Relaxed point defects in Fe7InN2 (Fm-3m)

Each is one defect in a periodic cell, named by the atoms that it adds and removes. Nearby atoms may have rearranged, and its site needn't be the most stable one. Unless it was free, the lattice is the bulk crystal's, which may come from another functional.

One interstitial H atom (Fe28HIn4N8, net moment 69.5 μB), relaxed in r2SCAN with the lattice free:
41
Lattice="-7.6952 0 0 7.6952 0 -7.7092 7.6952 -7.6952 0" pbc="T T T"
Fe 7.714 -7.681 -7.604
Fe 9.658 -7.681 -5.819
Fe 13.464 -7.681 -5.819
Fe 3.866 -5.751 -5.803
N 5.783 -5.75 -5.806
N 9.644 -5.75 -5.806
Fe 7.714 -5.736 -5.819
Fe 1.948 -3.833 -5.803
Fe 5.784 -3.833 -5.803
N 1.949 -1.916 -5.806
Fe 3.866 -1.915 -5.803
N 5.783 -1.916 -5.806
Fe 7.714 -1.93 -5.819
In 7.714 -7.681 -3.975
Fe 3.866 -7.681 -3.886
Fe 1.939 -5.76 -3.88
Fe 5.793 -5.76 -3.88
Fe 0.018 -3.833 -3.886
In 3.866 -3.833 -3.871
Fe -1.903 -1.907 -3.88
Fe 1.939 -1.907 -3.88
Fe 5.822 -7.681 -1.951
Fe 9.605 -7.681 -1.951
N 1.942 -5.757 -1.952
Fe 3.866 -5.772 -1.962
N 5.79 -5.757 -1.952
Fe 7.714 -5.789 -1.951
Fe -1.89 -3.833 -1.962
Fe 1.927 -3.833 -1.962
Fe -3.829 -1.894 -1.962
N -1.905 -1.909 -1.952
Fe 0.018 -1.877 -1.951
N 1.942 -1.909 -1.952
H 7.714 -7.681 -1.672
In 3.866 -7.681 -0.039
Fe -1.925 -5.738 -0.021
Fe 1.961 -5.738 -0.021
In 0.018 -3.833 -0.039
Fe 3.866 -3.833 -0.036
Fe -5.734 -1.928 -0.021
Fe -1.925 -1.928 -0.021

One interstitial F atom (FFe56In8N16, net moment 142.2 μB), relaxed in r2SCAN with the lattice free:
81
Lattice="-7.7323 0 7.7146 0 7.7322 7.7146 0 7.7323 -7.7146" pbc="T T T"
Fe -5.421 7.736 -2.078
N -1.919 5.816 -1.929
Fe -1.941 7.736 -1.948
N -1.919 9.657 -1.929
Fe -2.01 2.016 0.016
Fe -3.865 3.87 0.027
Fe -5.719 5.725 0.016
Fe -1.92 5.815 0.004
In -3.841 7.736 0.024
Fe -5.719 9.748 0.016
Fe -1.92 9.658 0.004
Fe -3.865 11.602 0.027
Fe -2.01 13.457 0.016
Fe -7.731 7.736 0.444
Fe -3.874 1.944 1.943
N -1.95 1.955 1.926
Fe -5.791 3.861 1.943
Fe -1.938 3.88 1.943
N -5.779 5.785 1.926
Fe -3.855 5.796 1.943
N -1.923 5.812 1.93
Fe -5.763 7.736 1.907
Fe -1.936 7.736 1.914
N -5.779 9.688 1.926
Fe -3.855 9.676 1.943
N -1.923 9.661 1.93
Fe -5.791 11.612 1.943
Fe -1.938 11.593 1.943
Fe -3.874 13.529 1.943
N -1.95 13.517 1.926
Fe -1.93 1.936 3.848
Fe -5.799 5.804 3.848
In -7.731 7.736 3.824
Fe -3.918 7.736 3.792
Fe -5.799 9.668 3.848
Fe -1.93 13.537 3.848
Fe -5.795 1.94 3.857
In -3.865 3.87 3.854
Fe -1.934 5.801 3.857
Fe -1.934 9.672 3.857
In -3.865 11.602 3.854
Fe -5.795 13.533 3.857
Fe -7.731 2.314 5.636
Fe -2.308 7.736 5.636
Fe -7.731 13.159 5.636
N -5.792 1.943 5.795
Fe -3.856 1.98 5.799
Fe -5.755 3.879 5.799
Fe -1.974 3.862 5.799
Fe -7.731 5.794 5.767
N -5.81 5.816 5.786
Fe -3.873 5.76 5.799
N -1.937 5.798 5.795
Fe -5.788 7.736 5.767
Fe -7.731 9.679 5.767
N -5.81 9.657 5.786
Fe -3.873 9.712 5.799
N -1.937 9.675 5.795
Fe -5.755 11.594 5.799
Fe -1.974 11.611 5.799
N -5.792 13.53 5.795
Fe -3.856 13.493 5.799
In -7.731 3.894 7.739
Fe -5.809 5.815 7.718
Fe -7.731 7.736 7.717
In -3.888 7.736 7.739
Fe -5.809 9.658 7.718
In -7.731 11.579 7.739
Fe -7.731 1.972 9.622
Fe -7.731 5.799 9.629
N -5.806 5.812 9.645
Fe -5.793 7.736 9.629
Fe -1.966 7.736 9.622
Fe -7.731 9.674 9.629
N -5.806 9.661 9.645
Fe -7.731 13.501 9.622
Fe -7.731 3.817 11.507
In -7.731 7.736 11.508
Fe -3.811 7.736 11.507
Fe -7.731 11.656 11.507
F -7.731 7.736 13.898

One interstitial B atom (BFe56In8N16, net moment 138.1 μB), relaxed in r2SCAN with the lattice free:
81
Lattice="-7.7146 0 7.6957 0 7.7146 7.6957 0 7.7146 -7.6957" pbc="T T T"
Fe -1.917 7.721 -1.963
Fe -1.916 3.873 -1.943
Fe -3.839 5.796 -1.943
N -1.913 5.799 -1.948
N -1.913 9.643 -1.948
Fe -1.961 1.977 -0.006
Fe -5.735 5.751 -0.006
Fe -1.915 5.797 -0.025
In -3.844 7.721 -0.023
Fe -1.915 9.645 -0.025
Fe -7.706 7.721 0.385
Fe -3.859 1.953 1.903
N -1.937 1.952 1.913
Fe -5.758 3.853 1.903
Fe -1.938 3.874 1.903
N -5.76 5.775 1.913
Fe -3.838 5.774 1.903
N -1.916 5.796 1.895
Fe -5.717 7.721 1.914
Fe -1.932 7.721 1.896
N -1.916 9.646 1.895
N -5.76 9.667 1.913
Fe -3.838 9.668 1.903
Fe -1.938 11.568 1.903
N -1.937 13.49 1.913
Fe -5.768 1.944 3.828
Fe -1.926 1.942 3.825
In -3.848 3.864 3.839
Fe -5.77 5.786 3.825
Fe -1.928 5.783 3.828
In -7.706 7.721 3.781
Fe -3.85 7.721 3.811
Fe -5.77 9.656 3.825
Fe -1.928 9.658 3.828
In -3.848 11.578 3.839
Fe -1.926 13.5 3.825
Fe -7.706 5.795 5.733
N -5.784 5.799 5.748
Fe -5.779 7.721 5.733
Fe -7.706 9.647 5.733
N -5.784 9.643 5.748
Fe -5.771 0.006 5.762
Fe -7.706 1.941 5.762
Fe -3.839 1.931 5.752
N -5.753 1.958 5.76
Fe -5.781 3.873 5.752
Fe -1.916 3.854 5.752
Fe -3.858 5.796 5.752
N -1.943 5.769 5.76
Fe -1.926 7.721 5.762
Fe -3.858 9.646 5.752
N -1.943 9.673 5.76
Fe -5.781 11.569 5.752
N -5.753 13.483 5.76
Fe -5.735 1.977 7.69
In -7.706 3.868 7.673
Fe -3.848 3.864 7.671
Fe -5.782 5.797 7.67
Fe -1.961 5.751 7.69
Fe -7.706 7.721 7.665
In -3.852 7.721 7.673
Fe -5.782 9.645 7.67
In -7.706 11.574 7.673
Fe -3.848 11.578 7.671
Fe -7.706 1.994 9.61
Fe -5.758 3.874 9.599
Fe -7.706 5.78 9.591
N -5.781 5.796 9.591
Fe -3.859 5.774 9.599
Fe -5.765 7.721 9.591
Fe -1.979 7.721 9.61
N -5.781 9.646 9.591
Fe -7.706 9.662 9.591
Fe -7.706 13.447 9.61
In -7.706 7.721 11.433
Fe -7.706 3.862 11.507
Fe -5.768 5.783 11.524
Fe -3.847 7.721 11.507
Fe -7.706 11.58 11.507
Fe -7.706 5.786 13.457
B -7.706 7.721 13.833

One interstitial O atom (Fe56In8N16O, net moment 142.5 μB), relaxed in r2SCAN with the lattice free:
81
Lattice="-7.7234 0 7.7111 0 7.7234 7.7111 0 7.7234 -7.7111" pbc="T T T"
Fe -1.927 7.722 -5.775
O -3.86 7.722 -2.08
Fe -0.001 1.956 -1.949
Fe -1.903 3.858 -1.949
N -1.918 5.78 -1.929
Fe -1.662 7.722 -1.862
N -1.918 9.665 -1.929
Fe -1.903 11.586 -1.949
Fe -0.001 13.489 -1.949
Fe -1.911 5.773 0.011
Fe -1.911 9.672 0.011
In -3.86 7.722 0.089
Fe -3.86 1.932 1.936
N -1.928 1.931 1.917
Fe -1.929 3.861 1.909
N -5.789 5.793 1.93
Fe -3.86 5.786 1.927
N -1.931 5.793 1.93
Fe 0.001 5.791 1.909
Fe -5.797 7.722 1.927
Fe -1.924 7.722 1.927
N -5.789 9.652 1.93
Fe -3.86 9.659 1.927
N -1.931 9.652 1.93
Fe 0.001 9.654 1.909
Fe -1.929 11.583 1.909
Fe -3.86 13.513 1.936
N -1.928 13.513 1.917
Fe -1.881 1.978 3.84
In -3.86 3.882 3.821
In -7.701 7.722 3.821
In -0.02 7.722 3.821
In -3.86 11.563 3.821
Fe -1.881 13.467 3.84
Fe -5.783 5.799 3.852
Fe -1.937 5.799 3.852
Fe -3.86 7.722 3.857
Fe -5.783 9.645 3.852
Fe -1.937 9.645 3.852
N -5.803 1.941 5.782
Fe -3.86 2.197 5.849
Fe -5.817 3.863 5.762
Fe -7.719 5.765 5.762
N -5.78 5.802 5.777
Fe -3.86 5.784 5.792
N -1.94 5.802 5.777
Fe -5.799 7.722 5.792
Fe -1.922 7.722 5.792
N -5.78 9.642 5.777
N -1.94 9.642 5.777
Fe -7.719 9.679 5.762
Fe -3.86 9.661 5.792
Fe -5.817 11.581 5.762
Fe -3.86 13.248 5.849
N -5.803 13.503 5.782
Fe -5.81 1.948 7.722
In -7.722 3.861 7.706
Fe -3.86 3.892 7.734
Fe -5.786 5.796 7.705
Fe -1.934 5.796 7.705
Fe -7.691 7.722 7.734
In -3.86 7.722 7.716
Fe -0.03 7.722 7.734
Fe -5.786 9.648 7.705
Fe -1.934 9.648 7.705
In -7.722 11.584 7.706
Fe -3.86 11.553 7.734
Fe -5.81 13.496 7.722
Fe -7.721 1.93 9.62
Fe -5.792 3.86 9.62
N -5.793 5.79 9.628
Fe -5.793 7.722 9.647
N -5.793 9.655 9.628
Fe -5.792 11.585 9.62
Fe -7.721 13.514 9.62
Fe -3.86 7.722 11.441
Fe -7.722 3.861 11.536
Fe -7.722 11.584 11.536
Fe -5.839 5.743 11.551
Fe -5.839 9.701 11.551
Fe -6.058 7.722 13.56

One interstitial C atom (CFe56In8N16, net moment 137.2 μB), relaxed in r2SCAN with the lattice free:
81
Lattice="-7.7083 0 7.6928 0 7.7083 7.6928 0 7.7083 -7.6928" pbc="T T T"
Fe -1.917 7.715 -1.961
Fe -1.907 3.866 -1.949
Fe -3.839 5.799 -1.949
N -1.912 5.794 -1.945
N -1.912 9.636 -1.945
Fe -1.978 1.993 -0.001
Fe -5.712 5.728 -0.001
Fe -1.914 5.792 -0.026
In -3.846 7.715 -0.025
Fe -1.914 9.638 -0.026
Fe -5.712 9.702 -0.001
Fe -1.978 13.436 -0.001
Fe -7.699 7.715 0.29
Fe -3.854 1.949 1.908
N -1.93 1.946 1.913
Fe -5.757 3.851 1.908
Fe -1.933 3.87 1.908
N -5.76 5.775 1.913
Fe -3.836 5.772 1.908
N -1.915 5.791 1.897
Fe -5.728 7.715 1.902
Fe -1.938 7.715 1.893
N -1.915 9.638 1.897
N -5.76 9.654 1.913
Fe -3.836 9.657 1.908
Fe -1.933 11.559 1.908
N -1.93 13.483 1.913
Fe -5.768 1.938 3.829
Fe -1.922 1.938 3.826
In -3.845 3.861 3.839
Fe -5.768 5.783 3.826
Fe -1.923 5.783 3.829
In -7.699 7.715 3.785
Fe -3.852 7.715 3.808
Fe -5.768 9.646 3.826
Fe -1.923 9.646 3.829
In -3.845 11.569 3.839
Fe -1.922 13.492 3.826
Fe -3.839 1.922 5.743
Fe -5.784 3.866 5.743
Fe -1.907 3.855 5.743
Fe -7.699 5.788 5.732
N -5.778 5.794 5.748
Fe -3.851 5.799 5.743
Fe -5.773 7.715 5.732
Fe -7.699 9.641 5.732
N -5.778 9.636 5.748
Fe -3.851 9.63 5.743
Fe -5.784 11.563 5.743
N -5.75 1.956 5.761
N -1.941 5.765 5.761
Fe -1.874 7.715 5.79
N -1.941 9.664 5.761
N -5.75 13.473 5.761
In -7.699 3.86 7.667
Fe -3.845 3.861 7.669
Fe -5.776 5.792 7.667
Fe -7.699 7.715 7.665
In -3.844 7.715 7.667
Fe -5.776 9.638 7.667
In -7.699 11.57 7.667
Fe -3.845 11.569 7.669
Fe -7.699 1.978 9.595
Fe -5.757 3.87 9.601
Fe -7.699 5.768 9.586
N -5.776 5.791 9.59
Fe -3.854 5.772 9.601
Fe -5.752 7.715 9.586
Fe -1.963 7.715 9.595
N -5.776 9.638 9.59
Fe -7.699 9.662 9.586
Fe -7.699 13.451 9.595
In -7.699 7.715 11.405
Fe -7.699 3.854 11.501
Fe -5.768 5.783 11.522
Fe -3.839 7.715 11.501
Fe -7.699 11.575 11.501
Fe -7.699 5.831 13.483
Fe -5.816 7.715 13.483
Fe -7.699 9.598 13.483
C -7.699 7.715 13.819

One interstitial Al atom (AlFe56In8N16, net moment 138.8 μB), relaxed in r2SCAN with the lattice free:
81
Lattice="0.0052 -7.7 -7.7528 -7.7389 -7.7 0.0051 0.0052 7.7 -7.7528" pbc="T T T"
Fe -3.82 -3.832 -15.413
Fe -0.133 -0.003 -15.221
N -5.723 -5.78 -13.519
Fe -3.794 -5.76 -13.483
Fe -7.66 -5.748 -13.497
Fe -5.736 -3.853 -13.496
Fe -3.794 -1.96 -13.51
N -1.854 -1.944 -13.52
Fe -1.825 -0.003 -13.528
Fe -3.56 -0.003 -11.879
In -7.671 -7.703 -11.571
Fe -5.721 -5.777 -11.57
Fe -7.633 -3.87 -11.597
In -3.813 -3.838 -11.578
Fe -1.811 -1.978 -11.583
Fe -1.811 1.972 -11.583
Fe -4.643 -0.003 -9.882
Fe -7.71 -13.286 -9.743
Fe -7.647 -9.704 -9.681
Fe -5.67 -7.703 -9.702
Fe -3.792 -5.8 -9.662
N -1.871 -5.775 -9.65
Fe -7.647 -5.702 -9.681
Fe -7.71 -2.12 -9.743
Fe -2.046 -0.003 -9.741
N -5.718 -9.651 -9.635
N -5.718 -5.755 -9.635
Fe -1.868 -3.862 -9.644
Fe -5.721 -3.782 -9.633
N -1.841 -1.95 -9.627
N -5.73 -1.768 -9.633
N -1.841 1.944 -9.627
Fe -1.868 3.856 -9.644
Fe -3.747 -2.137 -9.538
Fe -3.747 2.131 -9.538
In -7.65 -11.568 -7.682
Fe -5.667 -9.674 -7.699
In -7.675 -7.703 -7.719
In -3.769 -7.703 -7.693
Fe -5.667 -5.732 -7.699
Fe -1.904 -5.737 -7.704
Fe -3.825 -3.875 -7.66
In -7.65 -3.838 -7.682
Fe -1.885 -1.996 -7.681
Fe -5.773 -1.811 -7.701
Fe -5.773 1.805 -7.701
Fe -1.885 1.99 -7.681
Fe -1.904 5.731 -7.704
In -3.704 -0.003 -7.551
N -1.86 -5.762 -5.767
Fe -3.8 -5.746 -5.758
Fe -1.867 -3.855 -5.751
N -5.728 -1.926 -5.766
N -1.863 -1.934 -5.753
N -1.863 1.928 -5.753
Fe -1.867 3.849 -5.751
Fe -7.67 -9.663 -5.692
N -5.742 -9.625 -5.747
Fe -5.749 -7.703 -5.71
N -5.742 -5.781 -5.747
Fe -7.67 -5.743 -5.692
Fe -5.741 -3.853 -5.743
Fe -7.665 -1.958 -5.745
Fe -3.799 -1.946 -5.73
Fe -5.725 -0.003 -5.743
Fe -1.857 -0.003 -5.652
Al -0.005 -0.003 -3.974
Fe -5.745 -9.478 -3.811
Fe -5.745 -5.928 -3.811
In -3.818 -3.869 -3.825
Fe -7.638 -3.837 -3.844
Fe -5.726 -1.929 -3.818
Fe -1.863 -1.925 -3.828
Fe -3.799 -0.003 -3.825
Fe -1.863 1.918 -3.828
N -5.735 -5.939 -1.88
Fe -5.727 -3.924 -1.881
Fe -3.798 -1.906 -1.909
N -1.876 -1.931 -1.897
Fe -1.683 -0.003 -1.919
Fe -6.84 -7.703 -1.767
